Relaxed surfaces of Na3BP2O8 (C2/c)

Miller indices refer to the conventional cell with roughly a = 12.6 Å, b = 10.3 Å, c = 10.2 Å, beta = 92.5°. A slab's termination, or an adsorbate's site, needn't be the most stable one. Unless it was free, the lattice is the bulk crystal's, which may come from another functional.

A (001) slab (8 B, 24 Na, 64 O and 16 P atoms), relaxed in r2SCAN with the first 60 atoms held:
112
Lattice="8.1143 0 0 -1.6229 7.9504 0 0 0 35.1139" pbc="T T F"
Na 0.52 4.756 12.298
Na 2.668 2.472 12.483
Na 6.62 7.312 12.483
Na 5.335 0.824 12.669
O 4.987 3.333 13.371
O 3.335 0.594 13.754
Na 3.566 5.232 13.81
O 4.954 7.078 13.961
O 7.037 2.144 14.061
O 6.98 4.642 14.105
O 0.17 6.565 14.127
O 0.903 0.898 14.205
O 1.782 3.858 14.206
P 6.091 3.365 14.398
P 2.211 0.076 14.594
B -0.123 1.564 15.008
B -0.564 5.622 15.033
P 5.216 7.11 15.446
P 1.336 3.821 15.643
O 5.645 3.328 15.835
O 6.524 6.288 15.835
O 7.257 0.621 15.913
O 0.447 2.544 15.935
O 0.391 5.042 15.979
O 2.473 0.109 16.079
Na 3.861 1.955 16.23
O 4.092 6.593 16.286
O 2.44 3.853 16.669
Na 2.092 6.363 17.372
Na 4.759 4.714 17.557
Na -0.816 7.825 17.557
Na 6.907 2.431 17.742
O 4.379 2.27 18.445
O 6.733 4.436 18.828
Na 2.235 3.282 18.884
O 0.704 1.553 19.034
O 5.954 0.5 19.135
O 3.495 0.056 19.179
O 0.249 6.344 19.201
O 3.224 5.306 19.279
O 5.948 6.758 19.278
P 4.569 1.182 19.471
P -1.1 5.641 19.667
B 1.026 7.251 20.106
B 5.09 7.631 20.081
P 0.724 1.291 20.52
P 3.17 5.75 20.716
O 1.791 0.174 20.909
O 4.515 1.626 20.908
O 7.49 0.588 20.987
O 4.244 6.876 21.009
O 1.785 6.432 21.052
O -1.079 5.379 21.153
Na 5.504 3.649 21.303
O 1.006 2.495 21.36
O 3.36 4.662 21.743
Na 0.832 4.501 22.445
Na 2.98 2.217 22.63
Na -1.182 7.057 22.63
Na 5.647 0.569 22.816
Na 4.498 5.018 7.831
Na 6.671 2.62 8.014
O 4.198 2.666 8.335
O 6.597 4.789 8.51
O 0.433 1.858 8.896
O 3.186 0.465 9.031
O 5.655 0.774 8.978
O -0.039 6.73 9.032
Na 2.002 3.493 9.069
O 5.583 6.964 9.083
O 2.905 5.526 9.177
P 4.294 1.515 9.324
P 6.779 5.974 9.431
B 0.734 7.602 9.911
B 4.794 7.876 9.905
P 0.427 1.56 10.37
P 2.841 6.044 10.586
O 1.518 0.493 10.782
O 7.208 0.816 10.809
O 4.271 1.963 10.768
O 6.754 5.627 10.908
O 1.486 6.767 10.875
O 3.945 7.142 10.854
O 0.666 2.77 11.23
Na 5.183 4 11.231
O 2.998 4.967 11.638
O 5.331 3.106 23.452
O 3.668 0.432 24.019
Na 3.902 4.922 23.957
O 7.397 1.961 24.136
O 5.239 6.769 24.086
O -0.812 4.462 24.214
O 0.585 6.334 24.349
O 1.203 0.622 24.364
O 2.109 3.578 24.438
P 6.42 3.164 24.5
P 0.903 7.815 24.804
B 0.137 1.327 25.113
B -0.258 5.393 25.194
P 5.511 6.854 25.571
O 5.966 3.125 25.914
P 1.603 3.527 25.86
O 7.475 0.4 25.968
O 6.859 6.117 25.963
O 0.73 2.237 26.098
Na 4.162 1.932 26.171
O 0.643 4.753 26.159
O 1.136 7.882 26.311
O 4.405 6.39 26.454
O 2.65 3.557 26.937
Na 2.42 5.957 27.09
Na 0.973 0.448 27.525

A (100) slab (8 B, 24 Na, 64 O and 16 P atoms), relaxed in r2SCAN:
112
Lattice="10.1549 0 0 0 10.2639 0 0 0 28.1515" pbc="T T F"
O 5.594 0.582 7.544
O 0.516 9.682 7.544
Na 1.845 1.188 7.771
Na 6.922 9.076 7.771
O 5.235 2.837 8.619
O 0.157 7.427 8.619
P 5.115 1.178 8.829
P 0.038 9.086 8.829
O 3.645 0.909 9.144
O 8.723 9.355 9.144
O 1.086 2.754 9.235
O 5.562 5.073 9.239
O 0.484 5.191 9.239
O 6.163 7.51 9.235
B 4.95 3.844 9.446
B 10.027 6.42 9.446
Na 8.26 1.254 9.751
O 8.845 3.462 9.8
O 3.768 6.802 9.8
Na 3.183 9.01 9.751
P 0.157 3.729 9.868
P 5.235 6.535 9.868
O 6.034 0.892 10.011
O 0.956 9.372 10.011
O 4.075 3.707 10.536
O 9.152 6.557 10.536
Na 2.281 1.499 10.923
Na 7.435 4.731 10.918
Na 2.357 5.533 10.918
Na 7.358 8.765 10.923
O 0.643 3.927 11.378
O 5.72 6.337 11.378
O 8.305 0.624 12.138
P 4.5 3.639 12.095
P 9.578 6.625 12.095
O 3.228 9.639 12.138
Na 6.046 1.178 12.203
O 5.996 3.503 12.179
O 0.918 6.761 12.179
Na 0.969 9.086 12.203
O 0.647 1.041 12.594
B 10.025 4.005 12.623
O 4.028 5.052 12.626
O 9.106 5.212 12.626
B 4.947 6.258 12.623
O 5.724 9.223 12.594
O 3.696 2.54 12.701
O 8.774 7.724 12.701
O 9.089 2.9 12.803
O 4.012 7.364 12.803
P 9.367 1.345 12.925
P 4.29 8.919 12.925
O 0.837 4.134 13.705
O 5.915 6.129 13.705
Na 2.563 1.085 14.039
Na 7.641 9.179 14.039
Na 7.342 4.047 14.113
Na 2.265 6.217 14.113
O 9.069 0.998 14.446
O 3.991 9.266 14.446
P 0.539 3.787 15.227
P 5.616 6.477 15.227
O 0.816 2.232 15.349
O 5.894 8.032 15.349
O 5.877 0.08 15.526
B 10.036 1.126 15.528
O 6.209 2.592 15.451
O 1.132 7.672 15.451
B 4.959 9.137 15.528
O 0.8 10.184 15.526
O 9.259 4.091 15.557
O 4.181 6.173 15.557
Na 3.859 3.954 15.948
Na 8.937 6.31 15.948
O 3.91 1.629 15.972
O 1.6 4.507 16.014
O 6.678 5.756 16.014
O 8.987 8.635 15.972
P 5.405 1.493 16.056
P 0.328 8.771 16.056
O 9.263 1.205 16.774
O 4.185 9.059 16.774
Na 2.471 0.401 17.234
Na 7.625 3.633 17.229
Na 2.547 6.631 17.229
Na 7.549 9.863 17.234
O 5.831 1.425 17.615
O 0.754 8.839 17.615
O 3.872 4.24 18.141
O 8.95 6.024 18.141
P 9.748 1.403 18.283
P 4.671 8.861 18.283
O 1.061 1.67 18.352
Na 1.645 3.878 18.4
Na 6.723 6.386 18.4
O 6.138 8.594 18.352
B 4.956 1.288 18.705
B 10.033 8.976 18.705
O 4.344 0.059 18.913
O 8.82 2.378 18.916
O 3.743 7.885 18.916
O 9.421 10.205 18.913
O 6.26 4.223 19.008
O 1.183 6.041 19.008
P 4.791 3.954 19.323
P 9.868 6.31 19.323
O 4.671 2.295 19.533
O 9.749 7.969 19.533
Na 8.061 3.944 20.381
Na 2.983 6.319 20.381
O 4.312 4.55 20.608
O 9.39 5.713 20.608

A (001) slab (8 B, 24 Na, 64 O and 16 P atoms), relaxed in r2SCAN with the first 60 atoms held:
112
Lattice="8.1143 0 0 -1.6229 7.9504 0 0 0 34.9287" pbc="T T F"
Na 0.52 4.756 12.298
Na 2.668 2.472 12.483
Na 6.62 7.312 12.483
Na 5.335 0.824 12.669
O 4.987 3.333 13.371
O 3.335 0.594 13.754
Na 3.566 5.232 13.81
O 4.954 7.078 13.961
O 7.037 2.144 14.061
O 6.98 4.642 14.105
O 0.17 6.565 14.127
O 0.903 0.898 14.205
O 1.782 3.858 14.206
P 6.091 3.365 14.398
P 2.211 0.076 14.594
B -0.123 1.564 15.008
B -0.564 5.622 15.033
P 5.216 7.11 15.446
P 1.336 3.821 15.643
O 5.645 3.328 15.835
O 6.524 6.288 15.835
O 7.257 0.621 15.913
O 0.447 2.544 15.935
O 0.391 5.042 15.979
O 2.473 0.109 16.079
Na 3.861 1.955 16.23
O 4.092 6.593 16.286
O 2.44 3.853 16.669
Na 2.092 6.363 17.372
Na 4.759 4.714 17.557
Na -0.816 7.825 17.557
Na 6.907 2.431 17.742
O 4.379 2.27 18.445
O 6.733 4.436 18.828
Na 2.235 3.282 18.884
O 0.704 1.553 19.034
O 5.954 0.5 19.135
O 3.495 0.056 19.179
O 0.249 6.344 19.201
O 3.224 5.306 19.279
O 5.948 6.758 19.278
P 4.569 1.182 19.471
P -1.1 5.641 19.667
B 1.026 7.251 20.106
B 5.09 7.631 20.081
P 0.724 1.291 20.52
P 3.17 5.75 20.716
O 1.791 0.174 20.909
O 4.515 1.626 20.908
O 7.49 0.588 20.987
O 4.244 6.876 21.009
O 1.785 6.432 21.052
O -1.079 5.379 21.153
Na 5.504 3.649 21.303
O 1.006 2.495 21.36
O 3.36 4.662 21.743
Na 0.832 4.501 22.445
Na 2.98 2.217 22.63
Na -1.182 7.057 22.63
Na 5.647 0.569 22.816
Na 1.607 0.378 7.301
Na 4.466 4.987 7.659
Na 6.692 2.641 7.85
O 4.117 2.649 8.248
O 6.561 4.796 8.478
O 0.516 1.769 8.767
O 5.658 0.82 8.907
O 3.196 0.434 8.983
O -0.039 6.726 8.991
O 5.607 7.017 9.019
Na 1.972 3.601 9.067
O 2.953 5.589 9.106
P 4.29 1.538 9.263
P 6.747 5.976 9.398
B 4.803 7.925 9.839
B 0.761 7.577 9.915
P 0.472 1.559 10.274
P 2.895 6.067 10.531
O 1.533 0.486 10.743
O 7.231 0.882 10.714
O 4.254 1.977 10.701
O 1.512 6.752 10.837
O 3.963 7.203 10.793
O 6.74 5.655 10.87
O 0.73 2.824 11.036
Na 5.215 3.988 11.273
O 3.07 4.986 11.564
O 5.325 3.008 23.389
O 3.583 0.254 23.697
Na 3.928 4.866 24.121
O 5.246 6.786 24.069
O 7.359 1.869 24.174
O -0.858 4.363 24.195
O 1.227 0.63 24.345
O 2.04 3.588 24.303
O 0.452 6.29 24.264
P 6.379 3.068 24.481
P 0.922 7.76 24.685
B 0.18 1.282 25.167
B -0.304 5.343 25.154
P 5.525 6.851 25.566
P 1.599 3.53 25.754
O 5.829 3.056 25.862
O 6.794 6.003 25.932
O 7.553 0.346 26
O 0.747 2.264 26.056
O 0.645 4.75 26.085
O 1.326 7.838 26.129
O 4.356 6.386 26.378
Na 4.15 1.861 26.67
O 2.725 3.633 26.745
Na 2.349 5.989 27.161

A (021) slab (12 B, 36 Na, 96 O and 24 P atoms), relaxed in r2SCAN:
168
Lattice="12.5706 0 0 5.8827 11.3709 0 0 0 28.6833" pbc="T T F"
O 7.271 6.475 7.774
Na 8.798 8.221 7.818
Na 2.765 2.709 7.943
O 13.522 4.033 7.871
O 13.75 10.086 7.95
O 1.774 0.799 8.124
O 14.28 6.481 8.113
Na 12.777 8.19 8.106
Na 12.291 2.218 8.151
O 7.226 9.647 8.38
O 11.901 5.9 8.516
O 9.809 0.236 8.589
P 13.45 5.35 8.578
O 9.583 5.966 8.61
O 12.105 0.071 8.741
O 7.47 1.085 8.81
O 7.746 4.187 8.825
B 10.704 5.26 8.801
B 16.787 10.825 8.835
P 14.142 11.195 8.848
P 7.922 5.66 8.862
P 7.05 11.038 8.916
Na 5.139 6.216 9.024
Na 5.299 0.707 9.068
O 10.66 8.893 9.104
O 16.653 9.488 9.157
O 4.549 2.769 9.337
O 10.742 3.935 9.266
O 13.628 5.168 10.154
O 7.649 6.313 10.222
Na 7.98 2.669 10.31
O 2.373 3.151 10.367
O 14.183 10.75 10.392
O 7.282 11.085 10.42
Na 7.06 8.545 10.466
O 12.688 8.812 10.532
P 11.147 9.252 10.474
P 3.939 3.364 10.571
O 12.612 3.015 10.674
P 16.506 8.968 10.651
P 11.103 3.48 10.768
O 4.787 7.738 10.774
O 15.007 8.507 10.814
B 13.811 3.883 10.863
O 4.266 4.806 10.859
O 10.958 10.686 10.902
B 13.912 9.474 11.022
O 10.299 2.272 11.117
Na 12.244 6.546 11.445
O 10.952 4.697 11.648
O 10.511 8.267 11.552
O 16.813 10.127 11.567
O 4.287 2.425 11.802
Na 12.458 0.614 11.856
Na 2.973 0.265 12.003
Na 9.011 6.144 11.979
Na 15.464 6.363 11.996
Na 6.017 6.003 12.162
Na 9.306 0.509 12.319
O 13.959 4.284 12.278
O 7.378 1.956 12.475
O 13.826 9.807 12.483
O 7.462 7.876 12.646
O 7.82 4.448 12.744
Na 6.127 0.125 12.756
B 10.458 8.561 13.027
O 1.489 1.88 13.102
O 13.412 7.38 13.116
B 4.438 2.761 13.227
P 7.182 3.215 13.283
O 9.339 9.465 13.304
O 7.006 10.263 13.428
P 1.773 3.309 13.475
O 5.639 3.552 13.493
P 7.839 9.013 13.546
O 11.67 9.226 13.499
O 10.273 7.229 13.615
P 13.206 8.81 13.56
O 3.303 3.549 13.746
Na 17.314 9.651 13.686
Na 11.198 3.845 13.804
O 4.326 6.662 13.761
O 4.484 1.435 13.899
O 11.139 0.599 13.994
O 13.6 3.824 14.69
O 7.684 2.988 14.785
Na 0.97 0.577 14.879
O 8.865 0.873 14.937
O 13.725 9.131 14.922
Na 13.307 6.143 14.997
P 10.212 6.781 15.138
P 4.845 6.983 15.123
O 7.777 8.564 15.068
O 6.529 0.87 15.19
P 10.395 1.113 15.209
O 6.381 6.567 15.184
O 11.045 5.53 15.255
P 4.985 1.208 15.4
O 8.712 6.328 15.379
B 7.73 1.662 15.456
O 10.679 2.542 15.581
O 4.638 8.413 15.567
B 7.593 7.232 15.657
Na 6.041 4.298 15.927
O 10.231 11.346 15.939
O 10.588 7.917 16.037
O 4.79 2.466 16.209
O 4.225 5.986 16.2
O 10.78 0.138 16.405
Na 2.862 3.913 16.365
Na 12.033 9.791 16.521
Na 9.195 4.157 16.68
Na 15.158 9.43 16.687
Na 9.039 9.649 16.704
Na 12.281 3.808 16.827
O 7.881 1.997 16.881
O 7.099 11.097 17.036
O 13.808 5.666 17.116
O 7.54 7.527 17.131
Na 5.807 9.248 17.238
O 1.869 2.15 17.566
B 4.139 6.319 17.661
B 10.927 0.539 17.82
O 7.092 5.107 17.781
O 13.785 10.988 17.825
P 1.065 0.942 17.915
O 15.614 7.286 17.869
O 13.264 8.056 17.91
O 12.127 1.408 18.009
P 14.115 6.825 18.032
P 8.229 1.058 18.112
P 6.904 6.541 18.21
O 5.362 6.982 18.151
Na 10.991 7.248 18.217
O 9.795 1.271 18.317
O 10.769 4.708 18.263
O 3.868 5.043 18.292
Na 4.188 1.754 18.373
O 10.402 9.481 18.462
O 16.993 10.625 18.529
O 7.619 1.654 19.347
O 1.426 0.488 19.417
O 13.968 6.306 19.526
Na 6.869 3.716 19.615
O 7.39 6.9 19.579
Na 12.911 9.577 19.659
P 3.909 4.598 19.835
P 11.001 4.755 19.767
B 13.834 4.968 19.849
P 10.129 10.133 19.821
O 4.422 0.235 19.858
O 4.698 3.338 19.873
O 12.633 4.352 19.942
B 7.347 10.534 19.882
O 2.359 4.186 20.094
O 8.467 9.827 20.073
P 17.171 10.444 20.106
O 6.15 9.894 20.167
O 10.824 6.147 20.303
Na 12.447 2.205 20.532
O 10.394 3.624 20.559
Na 5.274 7.603 20.577
O 16.341 9.312 20.57
Na 9.403 1.714 20.74
O 4.3 5.708 20.734
O 11.216 0.39 20.812
Na 9.253 7.573 20.865
O 10.779 9.318 20.91

A (10-1) slab (12 B, 36 Na, 96 O and 24 P atoms), relaxed in r2SCAN with the first 60 atoms held:
168
Lattice="10.2639 0 0 0 15.8436 0 0 0 26.8962" pbc="T T F"
Na 0.413 4.642 11.435
Na 6.661 4.642 11.435
Na 4.719 12.564 11.435
Na 8.734 12.564 11.435
Na 3.956 6.298 11.782
O 1.648 6.465 11.839
O 6.148 6.945 11.757
Na 1.176 14.22 11.782
O 3.484 14.387 11.839
O 9.247 14.867 11.757
O 9.284 1.562 11.949
O 6.111 9.484 11.949
B 9.13 7.478 12.357
B 6.265 15.4 12.357
O 8.997 6.03 12.519
O 6.399 13.952 12.519
P 8.937 0.191 12.654
P 6.459 8.113 12.654
O 4.528 4.249 12.919
O 0.604 12.171 12.919
O 7.386 0.287 12.955
O 8.01 8.209 12.955
O 5.071 0.115 13.07
P 1.458 7.277 13.096
O 0.061 8.037 13.07
P 3.674 15.199 13.096
Na 1.119 2.084 13.328
Na 4.012 10.005 13.328
O 2.562 0.31 13.393
O 2.569 8.232 13.393
O 7.694 4.147 13.503
O 7.701 12.068 13.503
Na 6.251 2.373 13.568
Na 9.144 10.295 13.568
O 10.203 4.342 13.826
P 8.806 5.102 13.8
O 5.193 12.264 13.826
P 6.59 13.024 13.8
O 2.254 4.17 13.941
O 2.878 12.091 13.941
O 9.66 0.208 13.978
O 5.736 8.129 13.978
P 3.805 4.265 14.242
P 1.327 12.187 14.242
O 1.267 6.349 14.377
O 3.865 14.271 14.377
B 1.134 4.901 14.539
B 3.998 12.822 14.539
O 4.153 2.895 14.947
O 0.979 10.817 14.947
O 4.115 5.433 15.139
O 8.616 5.913 15.057
Na 6.308 6.081 15.114
O 1.017 13.355 15.139
O 6.78 13.835 15.057
Na 9.088 14.002 15.114
Na 3.602 7.737 15.461
Na 9.851 7.737 15.461
Na 1.53 15.658 15.461
Na 5.545 15.658 15.461
O 4.251 3.886 7.681
O 0.881 11.808 7.681
Na 3.62 1.818 7.778
Na 6.404 3.251 7.761
O 8.649 3.331 7.832
Na 1.512 9.739 7.778
Na 8.992 11.173 7.761
O 6.747 11.253 7.832
O 4.468 6.414 7.973
O 0.664 14.336 7.973
P 3.956 5.124 8.513
O 2.259 5.288 8.501
P 1.176 13.045 8.513
O 2.873 13.21 8.501
O 1.491 3.004 8.605
O 3.641 10.926 8.605
B 1.283 4.37 8.669
B 3.849 12.292 8.669
O 5.664 1.195 8.907
O 9.731 9.116 8.907
P 8.831 4.155 9.05
O 0.04 4.91 9.005
P 6.565 12.076 9.05
O 5.092 12.832 9.005
Na 6.261 7.019 9.247
Na 9.135 14.941 9.247
O 7.799 5.193 9.359
O 7.597 13.115 9.359
O 2.533 0.967 9.549
O 2.599 8.889 9.549
Na 1.08 7.201 9.665
Na 4.052 15.123 9.665
O 0.038 1.285 9.789
P 1.444 1.949 9.843
O 5.094 9.207 9.789
P 3.688 9.871 9.843
O 7.98 1.12 9.91
O 7.416 9.042 9.91
O 4.272 4.911 9.993
O 0.86 12.833 9.993
P 6.43 1.195 10.211
P 8.966 9.117 10.211
O 9.025 3.288 10.376
O 6.371 11.21 10.376
B 9.115 1.83 10.511
B 6.281 9.752 10.511
O 9.297 7.734 10.918
O 6.099 15.656 10.918
O 6.132 2.35 11.132
O 1.635 2.768 11.097
Na 3.943 2.989 11.13
O 9.263 10.271 11.132
O 3.497 10.69 11.097
Na 1.189 10.911 11.13
O 6.852 1.574 15.732
O 8.543 9.496 15.732
O 1.139 2.12 15.817
O 3.993 10.041 15.817
Na 9.211 1.424 15.921
Na 6.185 9.346 15.921
O 1.036 4.658 15.983
O 4.096 12.58 15.983
B 4.079 2.658 16.382
B 1.053 10.579 16.382
O 3.97 1.203 16.577
O 1.162 9.125 16.577
P 1.422 3.298 16.717
P 3.71 11.219 16.717
P 6.739 2.436 16.96
O 5.331 3.154 17.043
O 2.992 3.417 17
O 5.787 7.317 16.994
P 8.657 10.358 16.96
O 10.065 11.076 17.043
O 2.14 11.339 17
O 9.608 15.238 16.994
O 7.829 3.406 17.192
O 7.567 11.328 17.192
Na 9.288 5.022 17.458
Na 3.891 5.625 17.457
Na 6.107 12.944 17.458
Na 1.241 13.547 17.457
O 2.469 7.436 17.847
O 2.663 15.358 17.847
P 3.806 0.471 17.981
O 0.718 3.325 18.036
O 10.198 7.506 18.014
P 1.325 8.392 17.981
O 4.414 11.247 18.036
O 5.197 15.427 18.014
B 6.503 0.058 18.222
O 6.724 1.425 18.239
B 8.893 7.979 18.222
O 8.672 9.347 18.239
O 7.949 7.016 18.323
O 7.446 14.937 18.323
P 6.24 7.048 18.439
P 9.155 14.97 18.439
O 5.853 5.643 18.86
O 9.543 13.564 18.86
Na 1.119 1.337 19.147
O 3.781 1.44 19.118
Na 4.013 9.259 19.147
O 1.351 9.362 19.118
O 9.486 0.228 19.392
Na 5.292 3.453 19.351
O 5.91 8.149 19.392
Na 10.104 11.375 19.351
